Relaxed crystal structures

Dy2GaSi (P21/m), relaxed in r2SCAN:
{"group": "P2_1/m", "cell": {"a": 5.755, "b": 3.937, "c": 8.367, "beta": 107.75}, "sites": [["Dy", "2e", 0.2061, 0.25, 0.4276], ["Dy", "2e", 0.7144, 0.25, 0.9317], ["Ga", "2e", 0.6354, 0.25, 0.287], ["Si", "2e", 0.1397, 0.25, 0.7881]]}

Dy2GaSi (Amm2), relaxed in r2SCAN:
{"group": "Amm2", "cell": {"a": 3.934, "b": 4.283, "c": 10.701}, "sites": [["Dy", "2a", 0, 0, 0.14], ["Dy", "2b", 0.5, 0, 0.8582], ["Ga", "2a", 0, 0, 0.4249], ["Si", "2b", 0.5, 0, 0.5737]]}

SrCoSi (P4/nmm), no spin, relaxed in r2SCAN:
{"group": "P4/nmm", "origin": 2, "cell": {"a": 3.891, "c": 9.049}, "sites": [["Sr", "2c", 0.25, 0.25, 0.2992], ["Co", "2a", 0.75, 0.25, 0], ["Si", "2c", 0.25, 0.25, 0.8764]]}

Y3Ni3Si (C2/m), relaxed in r2SCAN:
{"group": "C2/m", "cell": {"a": 10.234, "b": 3.916, "c": 14.075, "beta": 108.6}, "sites": [["Y", "4i", 0.021, 0, 0.3851], ["Y", "4i", 0.1049, 0, 0.9229], ["Y", "4i", 0.2419, 0, 0.227], ["Ni", "4i", 0.3184, 0, 0.4652], ["Ni", "4i", 0.3994, 0, 0.9239], ["Ni", "4i", 0.4565, 0, 0.7658], ["Si", "4i", 0.2634, 0, 0.6132]]}

Y3Ni3Si (Cmcm), relaxed in r2SCAN:
{"group": "Cmcm", "cell": {"a": 3.939, "b": 9.874, "c": 13.315}, "sites": [["Y", "8f", 0, 0.278, 0.1045], ["Y", "4c", 0, -0.0032, 0.25], ["Ni", "8f", 0, 0.567, 0.0828], ["Ni", "4c", 0, 0.694, 0.25], ["Si", "4a", 0, 0, 0]]}

Dy2ThSi4 (Immm), relaxed in r2SCAN:
{"group": "Immm", "cell": {"a": 3.936, "b": 4.282, "c": 17.442}, "sites": [["Dy", "4i", 0, 0, 0.1825], ["Th", "2b", 0, 0.5, 0.5], ["Si", "4i", 0, 0, 0.3507], ["Si", "4j", 0.5, 0, 0.4332]]}
